Relaxed structures: Fd-3m Si(111) on R3m MoS2(0001)

3 cells of Si(111) on 4 of MoS2(0001), with [11-2] along [1-210]; the film is strained by −4.5% and −4.5% in the plane and +2.5% along its normal. The learned potential PET-MAD placed the film on the substrate, for up to three pairs of terminations. DFT then relaxed up to 6 Å on each side of the interface, with the rest of the substrate held and the rest of the film rigid, and the same atoms of each slab alone.

The interface (H3Mo16S32Si48), relaxed in r2SCAN+rVV10:
99
Lattice="6.3551 0 0 -3.1776 5.5037 0 0 0 64" pbc="T T F"
S 1.587 0.926 7.698
S 4.764 0.926 7.698
S -0.002 3.678 7.698
S 3.175 3.678 7.698
Mo -0.002 0.008 9.252
Mo 3.175 0.008 9.252
Mo -1.591 2.76 9.252
Mo 1.586 2.76 9.252
S 1.587 0.927 10.806
S 4.764 0.927 10.806
S -0.002 3.679 10.806
S 3.176 3.679 10.806
S 0 0 13.841
S 3.178 0 13.841
S -1.589 2.752 13.841
S 1.589 2.752 13.841
Mo 0 1.835 15.395
Mo 3.178 1.835 15.395
Mo -1.589 4.586 15.395
Mo 1.589 4.586 15.395
S 0 0 16.95
S 3.178 0 16.95
S -1.589 2.752 16.95
S 1.589 2.752 16.95
S 0 1.835 20.044
S 3.178 1.835 20.044
S -1.589 4.586 20.044
S 1.589 4.586 20.044
Mo 1.589 0.917 21.598
Mo 4.766 0.917 21.598
Mo 0 3.669 21.598
Mo 3.178 3.669 21.598
S 0 1.835 23.153
S 3.178 1.835 23.153
S -1.589 4.586 23.153
S 1.589 4.586 23.153
S 4.754 0.914 26.131
S 1.589 0.933 26.156
S 0.011 3.646 26.159
S 3.15 3.655 26.155
Mo 4.757 2.762 27.683
Mo -0.021 5.486 27.683
Mo 3.182 5.492 27.674
Mo 1.586 2.744 27.761
S 4.758 0.91 29.195
S 1.633 0.904 29.325
S -0.039 3.616 29.331
S 3.153 3.717 29.324
Si 2.64 0.964 31.603
Si -0.466 2.81 31.619
Si 2.683 4.567 31.623
Si 4.793 0.945 32.385
Si 1.619 2.774 32.526
Si -1.557 4.621 32.476
Si 4.789 0.938 34.745
Si -1.569 4.606 34.818
Si 1.608 2.771 34.856
Si 0.531 0.93 35.669
Si 3.742 2.758 35.668
Si 0.554 4.627 35.667
Si 0.549 0.937 38.012
Si 3.727 2.771 38.012
Si 0.549 4.606 38.012
Si 2.668 0.937 38.879
Si -0.51 2.771 38.879
Si 2.668 4.606 38.879
Si 2.668 0.937 41.224
Si -0.51 2.771 41.224
Si 2.668 4.606 41.224
Si 4.786 0.937 42.091
Si 1.608 2.771 42.091
Si -1.569 4.606 42.091
Si 4.786 0.937 44.437
Si 1.608 2.771 44.437
Si -1.569 4.606 44.437
Si 0.549 0.937 45.303
Si 3.727 2.771 45.303
Si 0.549 4.606 45.303
Si 0.549 0.937 47.649
Si 3.727 2.771 47.649
Si 0.549 4.606 47.649
Si 2.668 0.937 48.515
Si -0.51 2.771 48.515
Si 2.668 4.606 48.515
Si 2.674 0.94 50.855
Si -0.504 2.775 50.855
Si 2.674 4.609 50.855
Si 4.793 0.94 51.716
Si 1.616 2.775 51.716
Si -1.562 4.609 51.716
Si 4.795 0.943 54.054
Si 1.617 2.778 54.054
Si -1.56 4.612 54.054
Si 0.559 0.944 54.894
Si 3.736 2.779 54.894
Si 0.558 4.613 54.894
H 0.563 0.946 56.387
H 3.74 2.78 56.387
H 0.563 4.615 56.387

The strained slab of Fd-3m Si(111) alone (H3Si48), relaxed in r2SCAN+rVV10:
51
Lattice="6.3551 0 0 -3.1776 5.5037 0 0 0 38.4" pbc="T T F"
Si -2.049 4.602 6.057
Si 3.215 2.956 7.249
Si 0.041 0.731 7.274
Si 4.173 0.914 7.936
Si 1.001 2.782 7.944
Si -0.598 4.596 7.916
Si -1.5 4.603 10.126
Si 4.749 0.937 10.248
Si 1.57 2.765 10.253
Si 0.551 0.891 11.066
Si 3.731 2.811 11.063
Si 0.539 4.606 11.153
Si 0.538 0.939 13.442
Si 3.716 2.773 13.442
Si 0.538 4.608 13.442
Si 2.657 0.939 14.309
Si -0.521 2.773 14.309
Si 2.657 4.608 14.309
Si 2.657 0.939 16.654
Si -0.521 2.773 16.654
Si 2.657 4.608 16.654
Si 4.775 0.939 17.521
Si 1.598 2.773 17.521
Si -1.58 4.608 17.521
Si 4.775 0.939 19.867
Si 1.598 2.773 19.867
Si -1.58 4.608 19.867
Si 0.538 0.939 20.733
Si 3.716 2.773 20.733
Si 0.538 4.608 20.733
Si 0.538 0.939 23.079
Si 3.716 2.773 23.079
Si 0.538 4.608 23.079
Si 2.657 0.939 23.945
Si -0.521 2.773 23.945
Si 2.657 4.608 23.945
Si 2.663 0.942 26.285
Si -0.515 2.777 26.285
Si 2.663 4.612 26.285
Si 4.782 0.942 27.146
Si 1.605 2.777 27.146
Si -1.573 4.612 27.146
Si 4.784 0.945 29.484
Si 1.606 2.78 29.484
Si -1.571 4.615 29.484
Si 0.548 0.946 30.324
Si 3.725 2.781 30.324
Si 0.548 4.615 30.324
H 0.552 0.948 31.817
H 3.73 2.782 31.817
H 0.552 4.617 31.817
